Relaxed structures: amorphous Ge30Si5S45Te20

A learned potential made each cell by melting and quenching, and DFT then relaxed it at 0 K.

A cell of the glass, with its volume free (30 Ge, 45 S, 5 Si and 20 Te atoms), relaxed in r2SCAN+rVV10:
100
Lattice="14.2621 0 0 0 14.2621 0 0 0 14.2621" pbc="T T T"
Si 4.98 1.691 0.003
S 13.206 14.204 0.003
S 9.772 13.714 0.218
S 10.713 6.227 0.269
Ge 9.411 11.483 0.297
S 6.046 14.164 0.291
Ge 1.765 6.258 0.366
Te 4.408 11.185 0.431
S 11.597 10.98 0.594
Ge 6.564 9.857 0.797
Si 11.654 13.083 0.922
S 2.914 7.991 1.091
S 5.169 2.656 1.848
Si 13.613 0.414 2.056
S 1.375 4.925 2.108
S 1.307 13.843 2.251
Ge 6.395 0.774 2.417
S 13.526 2.461 2.48
Te 7.987 11.268 2.458
S 8.422 3.984 2.559
Ge 6.308 8.104 2.572
Te 4.966 5.87 3.026
S 13.516 7.696 3.018
S 12.047 13.565 3.003
Te 9.195 1.819 3.245
Ge 11.675 2.744 3.797
Ge 0.917 6.375 3.759
Te 4.67 13.363 3.84
S 11.619 5.016 3.851
Te 8.604 7.518 3.914
Ge 2.399 0.236 4.082
S 5.544 9.639 4.096
Ge 7.292 5.131 4.173
S 2.521 2.475 4.33
S 11.472 10.134 4.465
Te 3.008 7.714 4.569
Ge 13.152 8.731 4.946
S 6.124 1.921 5.372
Te 1.206 9.916 5.427
Ge 7.214 9.182 5.533
Si 12.617 4.65 5.683
S 0.399 5.35 5.683
Ge 4.007 2.399 5.965
S 12.41 2.564 5.962
Ge 6.761 3.897 6.286
Te 8.368 11.433 6.253
Te 1.173 13.741 6.277
Si 10.731 10.541 6.445
S 4.225 11.095 6.715
Ge 5.494 13.071 7.005
Te 4.405 4.704 7.055
Ge 12.444 7.689 7.085
S 12.064 12.048 7.144
S 6.406 8.008 7.248
S 11.744 5.589 7.383
S 8.54 3.724 7.58
S 10.531 8.772 7.599
Te 3.296 0.462 7.703
Ge 1.319 9.412 8.048
Ge 4.905 9.518 8.114
S 9.227 14.106 8.21
S 3.137 8.113 8.366
S 13.935 8.042 8.701
Ge 10.979 12.914 8.952
S 6.129 1.734 9.185
Te 1.203 11.606 9.412
Ge 5.765 12.534 9.509
Ge 7.57 3.507 9.655
Te 11.642 2.204 9.937
S 5.811 10.302 9.976
Ge 8.113 13.213 10.007
Te 5.868 5.477 10.212
S 1.235 5.64 10.296
S 12.28 14.192 10.275
Te 9.737 11.15 10.357
S 2.941 2.833 10.518
Ge 4.82 1.65 11.003
Ge 9.275 2.308 11.139
Ge 3.251 6.393 11.123
S 12.046 5.572 11.162
S 9.109 6.306 11.426
Te 13.818 10.514 11.361
Te 4.266 13.443 11.467
S 8.356 0.356 11.731
S 3.24 8.667 11.692
Ge 14.066 5.408 11.945
Ge 6.97 7.115 12.161
Ge 11.136 7.364 12.488
Ge 2.301 3.174 12.615
S 5.776 2.835 12.653
S 0.127 3.402 12.942
Te 8.107 9.831 12.946
S 9.536 3.013 13.282
S 3.302 5.156 13.343
Ge 9.124 5.198 13.433
S 0.043 7.043 13.491
Te 0.836 11.188 13.646
Ge 2.785 9.465 13.658
S 2.844 1.43 13.886
S 7.084 5.779 14.093

A cell of the glass, with its volume free (30 Ge, 45 S, 5 Si and 20 Te atoms), relaxed in r2SCAN+rVV10:
100
Lattice="14.1604 0 0 0 14.1604 0 0 0 14.1604" pbc="T T T"
S 11.596 10.285 0.151
Ge 13.342 12.857 0.591
Ge 13.415 9.139 0.735
S 2.79 12.016 0.66
S 0.29 0.62 0.816
Te 7.593 11.066 0.836
S 4.531 8.558 0.988
Ge 10.364 0.627 1.071
S 3.156 3.046 1.146
Si 1.741 4.585 1.076
S 10.993 2.803 1.157
S 13.913 3.852 1.208
S 12.89 7.108 1.443
S 5.421 0.136 1.573
S 6.015 5.507 1.982
S 9.473 5.655 2.541
Ge 6.034 12.354 2.485
S 2.101 6.12 2.565
Ge 5.517 7.566 2.704
S 0.13 9.88 2.671
Ge 13.4 11.917 2.837
S 7.864 2.775 3.047
Ge 10.035 3.527 3.04
Si 7.616 4.876 3.201
S 4.323 11.195 3.364
Te 10.715 0.067 3.574
Te 7.693 8.86 3.578
Te 11.002 11.558 3.781
Te 0.726 13.622 4.016
S 4.286 3.499 4.157
S 7.494 12.706 4.177
Ge 3.325 5.516 4.287
S 4.441 7.437 4.64
S 4.739 0.086 5.271
S 7.301 5.243 5.329
Ge 7.022 10.901 5.391
Ge 3.953 12.128 5.399
Te 10.954 3.344 5.494
S 10.48 7.431 5.469
Ge 8.327 7.263 5.654
S 1.84 1.85 6.102
Si 3.424 3.266 6.09
Te 1.493 11.916 6.139
S 2.507 5.166 6.347
S 13.429 6.279 6.274
Ge 8.269 2.974 6.376
S 8.88 10.883 6.622
S 5.233 10.842 6.761
Ge 11.256 5.879 7.068
S 13.191 9.772 7.29
Ge 5.108 0.647 7.395
S 4.935 2.887 7.54
S 7.243 7.719 7.54
Ge 13.957 7.714 7.857
Te 2.461 8.072 7.895
Te 7.509 0.042 8.203
Ge 1.878 1.283 8.246
Ge 8.362 9.505 8.327
S 11.333 12.274 8.424
S 8.664 3.873 8.505
S 13.936 0.612 8.64
Si 11.844 10.277 8.835
Te 2.599 10.649 8.787
S 3.514 13.986 8.758
S 10.34 8.739 9.06
S 12.439 3.749 9.272
S 4.716 5.736 9.284
Ge 7.828 2.189 9.737
S 1.809 3.008 9.66
S 13.062 7.331 9.825
Si 13.901 2.39 9.875
Ge 2.941 6.76 10.375
Te 6.948 10.254 10.403
Ge 12.194 12.814 10.571
Ge 13.745 5.259 10.693
S 12.726 10.467 10.809
Te 8.222 6.165 11.033
Ge 5.838 5.055 11.077
Te 5.666 2.44 11.213
Te 4.208 9.103 11.301
Te 9.809 1.693 11.446
Te 9.282 11.831 11.376
Te 1.237 12.99 11.357
S 13.402 2.113 11.925
Te 5.162 12.953 11.863
Ge 10.858 9.48 12.208
S 12.118 5.611 12.395
Ge 0.988 1.057 12.88
S 4.781 5.573 12.978
Ge 7.449 12.737 13.035
Ge 3.263 2.084 13.192
Ge 5.423 7.74 13.205
S 0.854 9.391 13.328
Te 8.041 7.597 13.374
S 1.539 5.841 13.493
Ge 0.987 11.64 13.542
Te 8.16 1.109 13.635
S 11.413 13.521 13.738
Ge 3.886 13.866 14.045
Ge 13.527 5.64 14.055

A cell of the glass, with its volume free (30 Ge, 45 S, 5 Si and 20 Te atoms), relaxed in r2SCAN+rVV10:
100
Lattice="14.3547 0 0 0 14.3547 0 0 0 14.3547" pbc="T T T"
S 9.383 12.771 0.013
S 2.357 13.151 0.004
Si 9.229 2.259 0.055
Ge 2.732 10.984 0.351
Te 11.651 7.24 0.502
S 5.947 13.451 0.597
S 14.343 1.617 0.814
S 0.8 9.933 0.839
Te 6.159 4.756 0.908
Si 12.23 1.575 1.061
S 2.943 7.12 1.276
Ge 13.891 11.714 1.32
Ge 5.928 11.338 1.443
Ge 6.368 2.123 1.679
Ge 1.027 6.068 1.706
S 8.712 1.755 2.006
S 11.993 3.479 2.103
S 12.009 10.881 2.189
S 3.856 11.11 2.26
S 11.53 14.35 2.293
Ge 13.283 7.174 2.564
Ge 14.138 2.887 2.651
S 0.59 13.007 2.822
S 1.403 4.32 3.142
S 7.201 11.072 3.286
Te 8.752 6.153 3.623
Ge 12.893 9.428 3.646
Ge 13.236 14.125 3.687
S 6.237 3.131 3.971
S 5.449 14.083 4.076
Te 4.39 5.782 4.294
S 14.079 1.661 4.53
Te 12.963 5.732 4.731
Si 6.981 12.716 4.658
S 8.93 13.695 4.663
Te 2.388 7.536 4.822
S 0.238 10.122 4.92
Ge 7.931 4.216 5.267
Ge 10.62 6.64 5.306
Te 10.782 9.343 5.322
S 12.173 13.04 5.338
S 3.698 11.291 5.435
Ge 5.977 1.431 5.471
S 9.67 2.72 5.477
Ge 8.394 1.047 6.161
Ge 13.831 11.839 6.176
Ge 3.633 9.237 6.369
S 6.859 12.079 6.635
Ge 4.399 4.628 6.666
Te 3.822 2.07 6.787
S 1.031 13.278 6.777
Ge 9.204 12.484 6.921
Te 6.037 8.722 7.074
Ge 2.693 11.869 7.319
S 9.904 6.178 7.388
Te 6.816 4.733 7.846
Ge 11.952 9.32 7.76
S 9.049 0.198 8.057
S 13.272 7.566 8.099
S 2.221 9.826 8.075
S 13.106 11.159 8.165
Te 2.929 6.103 8.262
Te 12.695 3.641 8.48
S 3.913 13.163 8.636
Ge 11.735 6.026 8.738
Ge 5.489 6.829 8.777
S 10.152 9.384 9.046
Te 2.333 3.72 10.471
Ge 3.374 12.584 10.722
Te 6.779 7.838 10.846
Te 13.926 4.038 10.898
Ge 11.087 10.226 10.935
S 10.844 12.462 10.979
Te 5.464 3.779 11.13
S 4.729 10.854 11.124
S 1.326 11.754 11.129
Te 10.932 6.455 11.213
Te 7.733 5.346 11.408
S 13.141 9.66 11.412
S 4.172 0.064 11.709
Te 2.645 7.887 11.795
S 7.456 12.721 11.759
S 0.474 0.779 11.991
Ge 2.559 1.62 12.073
Ge 13.276 7.497 12.283
Si 9.328 11.947 12.392
S 9.542 9.823 12.492
Ge 0.765 13.114 12.823
Ge 4.037 9.768 12.966
S 7.704 1.451 13.11
Ge 4.419 4.15 13.512
S 11.117 1.472 13.626
Ge 2.775 6.035 13.612
Si 7.613 13.703 13.64
Ge 11.721 4.534 13.846
S 13.156 12.632 13.778
S 0.694 5.202 14.027
S 3.276 2.308 14.127
S 9.449 4.359 14.218
Te 6.28 9.26 14.242

A cell of the glass, with its volume free (30 Ge, 45 S, 5 Si and 20 Te atoms), relaxed in r2SCAN+rVV10:
100
Lattice="14.2762 0 0 0 14.2762 0 0 0 14.2762" pbc="T T T"
Ge 13.084 0.308 0.068
S 14.134 6.249 0.177
S 3.212 7.39 0.545
Te 13.58 2.735 0.834
S 3.598 10.681 1.286
Te 6.354 13.177 1.678
Ge 7.984 0.894 1.905
Ge 10.867 6.422 2.027
S 13.628 13.547 1.989
Ge 2.683 8.847 2.143
Te 2.969 0.398 2.208
S 9.8 4.439 2.191
S 9.578 8.228 2.229
Ge 14.272 6.887 2.308
Te 10.265 11.617 2.448
Ge 0.531 1.147 2.502
S 0.475 9.054 2.49
Te 10.27 0.002 2.98
S 1.647 5.644 3.164
Te 6.579 2.495 3.449
S 6.779 6.292 3.556
S 12.481 6.45 3.559
Ge 8.142 4.522 3.687
Ge 8.259 7.894 4.042
S 3.751 8.375 4.04
S 7.101 9.811 4.097
S 0.645 2.123 4.566
Ge 8.886 11.096 4.602
Si 2.377 6.912 4.726
S 1.529 11.615 4.692
S 11.446 2.473 4.795
S 4.554 13.743 4.76
S 12.93 13.641 5.285
Si 13.198 1.467 5.587
Te 8.254 13.4 5.587
Si 3.103 12.567 5.769
S 8.743 4.765 5.858
S 0.887 7.792 5.977
S 3.373 5.674 6.143
S 10.12 10.09 6.218
Si 0.366 12.661 6.159
Ge 9.209 8.045 6.334
Ge 10.619 3.687 6.477
Ge 5.84 12.933 6.469
S 4.38 11.217 6.815
Te 6.223 2.497 7.01
S 12.059 5.301 7.001
S 1.889 13.899 6.968
Si 2.029 6.737 7.439
S 7.201 8.146 7.408
S 13.551 2.077 7.604
S 13.953 11.24 7.587
Ge 10.679 6.806 7.918
S 9.867 2.467 8.191
S 11.329 13.505 8.188
Te 5.444 0.259 8.522
Ge 11.705 1.322 8.654
S 0.821 5.478 8.659
Te 5.61 4.468 8.947
S 3.08 7.871 8.895
S 12.041 8.255 8.949
Ge 7.353 6.622 9
Ge 13.289 12.764 9.115
S 9.375 5.775 9.411
Ge 8.642 11.62 9.53
Te 2.037 2.03 9.809
S 2.37 12.295 9.984
Te 6.026 11.363 10.167
Ge 1.788 6.668 10.307
Ge 0.932 14.031 10.326
Te 12.851 4.644 10.771
S 8.932 14.034 10.762
S 12.192 1.345 10.864
Ge 12.664 7.242 10.875
S 6.42 7.276 10.895
S 9.195 9.906 11.043
Te 12.176 11.547 11.111
Ge 5.244 1.41 11.337
Te 6.834 3.645 11.313
S 0.394 8.131 11.307
Ge 7.079 9.396 11.426
S 2.97 5.358 11.608
Ge 11.015 13.81 11.606
S 3.51 9.586 11.924
Ge 1.611 3.469 12.146
Ge 2.699 11.652 12.088
Ge 7.366 0.339 12.446
S 11.38 7.904 12.62
Ge 0.54 13.819 12.79
Te 11.178 4.066 12.9
S 4.156 13.045 13.067
S 0.861 11.655 13.315
Te 3.947 2.503 13.49
Te 7.786 12.42 13.764
S 10.986 13.984 13.842
Ge 2.679 0.278 13.891
Te 8.365 2.263 13.993
Te 6.78 8.82 13.987
Ge 4.265 9.192 13.995
Ge 11.928 6.275 14.06

A cell of the glass, with its volume free (30 Ge, 45 S, 5 Si and 20 Te atoms), relaxed in r2SCAN+rVV10:
100
Lattice="14.2164 0 0 0 14.2164 0 0 0 14.2164" pbc="T T T"
Te 11.954 9.01 0.04
Ge 12.887 5.559 0.061
S 8.021 4.991 0.246
Ge 6.732 3.173 0.381
S 8.008 1.371 0.728
Te 1.753 7.819 0.766
Ge 13.159 11.121 0.811
Te 12.514 3.148 0.921
Te 3.582 11.582 0.99
S 11.909 13.037 1.124
S 0.864 0.472 1.192
S 5.465 7.669 1.22
Te 8.494 11.433 1.241
Te 9.366 8.519 1.825
S 5.245 3.834 1.907
Ge 12.91 7.251 1.957
S 4.644 0.177 2.304
Si 13.706 13.526 2.295
Te 10.422 5.992 2.743
S 0.137 11.518 2.694
Ge 6.983 8.276 2.806
Ge 4.383 2.172 3.188
Ge 10.378 12.006 3.161
Te 6.719 10.867 3.308
Te 1.971 3.154 3.442
S 9.401 14.068 3.647
S 13.014 0.684 3.732
Ge 4.501 12.975 4.19
S 7.013 6.875 4.52
Te 3.441 8.331 4.568
Ge 0.794 1.21 4.728
Ge 4.853 5.934 4.728
S 12.351 8.878 4.742
S 13.045 5.316 4.969
Ge 11.408 6.88 4.98
Te 1.928 13.203 5.136
Ge 5.409 1.969 5.466
Ge 10.328 0.138 5.627
S 5.922 14.06 5.689
S 10.962 2.283 5.763
Te 5.328 9.636 6.114
S 11.842 12.735 6.064
Te 7.456 3.409 6.311
S 3.581 2.512 6.657
S 10.014 6.809 6.712
S 9.149 10.425 6.748
S 0.356 2.013 6.8
Ge 12.922 9.545 6.884
S 1.703 5.033 7.119
Ge 13.786 5.48 7.053
S 4.883 6.196 7.217
Ge 12.477 2.353 7.399
Si 10.275 12.117 7.392
S 9.001 13.819 7.363
Ge 2.203 7.272 7.579
Ge 10.595 8.83 7.587
Ge 6.709 7.748 7.75
Te 4.198 11.553 7.855
S 13.841 7.547 7.953
Ge 6.036 4.47 8.192
S 12.403 4.35 8.394
Te 1.752 10.569 8.459
Ge 4.422 2.656 8.708
S 11.973 0.905 9.021
S 11.277 11.737 9.241
Te 5.137 0.327 9.638
S 7.434 5.447 9.703
S 5.609 8.428 9.704
S 9.745 8.507 9.721
S 7.643 11.738 9.801
S 1.22 14.048 9.928
S 2.56 6.82 10.002
S 2.839 3.117 10.237
Ge 9.579 10.654 10.209
Ge 13.642 1.031 10.503
Ge 2.119 8.954 10.484
Ge 0.203 6.416 10.763
Ge 2.929 0.957 10.864
Si 6.382 6.924 10.947
S 14.111 3.026 11.406
S 0.096 8.709 11.386
S 8.871 0.471 11.568
Te 10.255 3.569 11.638
Si 8.122 12.674 11.656
S 3.649 9.784 11.892
Te 11.366 6.041 12.158
S 12.526 0.209 12.277
S 5.032 5.979 12.338
S 7.783 7.774 12.333
S 9.608 11.276 12.361
S 6.05 2.487 12.554
Ge 12.328 2.424 12.691
Te 0.386 11.722 12.777
S 6.426 13.075 12.888
Si 7.313 0.823 12.991
S 3.121 0.819 13.085
Te 1.243 5.614 13.374
Ge 2.287 9.986 13.622
Ge 6.597 6.604 13.834
Ge 2.034 13.341 14.086

A cell of the glass, with its volume free (30 Ge, 45 S, 5 Si and 20 Te atoms), relaxed in r2SCAN+rVV10:
100
Lattice="14.3133 0 0 0 14.3133 0 0 0 14.3133" pbc="T T T"
S 1.924 2.85 0.057
S 5.257 2.32 0.306
Si 13.378 5.905 0.279
S 13.108 8.032 0.376
S 4.955 11.366 0.423
Ge 2.668 11.446 0.549
Ge 7.417 1.931 0.709
Ge 13.987 2.935 1.064
Ge 0.398 13.954 1.226
S 13.512 12.076 1.283
S 2.565 13.501 1.383
S 7.921 14.187 1.375
Ge 10.131 0.324 1.531
S 10.746 2.417 1.839
S 1.966 9.791 1.891
S 10.771 10.31 1.943
S 0 4.988 1.97
Ge 11.726 8.289 2.105
Te 9.438 6.921 2.158
S 5.615 8.25 2.188
Si 5.544 10.384 2.244
Ge 5.367 2.915 2.485
S 7.598 3.219 2.538
S 7.601 10.852 2.534
S 0.105 1.337 2.633
Ge 12.063 11.834 2.947
Ge 7.654 8.666 3.104
S 4.592 1.004 3.332
Te 4.149 5.02 3.303
S 10.793 13.58 3.425
S 12.76 7.603 3.867
Ge 2.426 10.633 3.89
S 4.608 11.203 3.977
S 1.539 12.624 4.355
S 11.1 4.661 4.898
Ge 10.706 6.962 4.867
S 12.646 10.923 4.894
S 1.666 8.921 5.132
S 7.396 13.943 5.215
Ge 5.547 0.835 5.32
Ge 4.772 8.199 5.678
Ge 4.35 4.182 5.786
Te 7.634 8.489 5.772
Ge 14.196 12.272 5.773
Te 9.082 10.83 5.94
S 6.143 2.846 6.103
S 2.428 3.077 6.119
Te 13.328 0.329 6.311
S 4.011 14.018 6.508
S 10.08 2.262 6.839
Si 10.803 4.249 6.929
Ge 7.086 12.461 6.969
S 12.019 8.041 7.316
Ge 1.951 9.611 7.269
Te 4.713 6.133 7.428
Ge 2.951 1.409 7.508
Te 4.44 10.147 7.561
S 0.573 11.345 7.705
S 9.57 5.676 8.019
S 12.582 4.537 8.108
Te 0.63 0.686 8.468
Si 11.535 6.357 8.541
Te 9.334 13.42 8.66
Ge 6.171 0.914 8.805
Ge 9.462 1.742 8.934
Te 1.285 7.814 9.013
Ge 13.126 8.622 9.227
S 4.137 1.964 9.296
Te 8.626 9.63 9.334
S 7.561 2.664 9.537
Te 12.726 11.092 10.017
Te 5.044 12.194 10.273
S 11.986 7.104 10.479
S 5.357 7.874 10.682
Te 11.274 2.065 10.782
Ge 2.462 13.039 10.849
Ge 7.591 8.035 11.095
Ge 8.401 13.327 11.122
Te 3.721 4.627 11.208
S 6.274 14.129 11.209
S 0.609 2.666 11.349
Te 8.343 5.597 11.484
Ge 8.935 10.925 11.588
Te 11.425 10.616 12.338
S 3.253 0.339 12.378
Ge 9.727 0.702 12.398
Ge 4.778 6.587 12.49
Ge 1.611 4.271 12.557
Ge 4.576 9.759 12.58
Te 1.694 10.913 12.578
Si 1.48 1.339 12.8
S 0.441 6.093 12.905
S 8.565 2.465 13.183
Te 7.666 9.39 13.328
S 14.151 0.157 13.411
Te 6.94 5.906 13.788
S 3.599 7.905 13.762
S 10.906 13.804 13.912
Ge 11.787 2.773 14.048
S 11.495 5.107 14.121
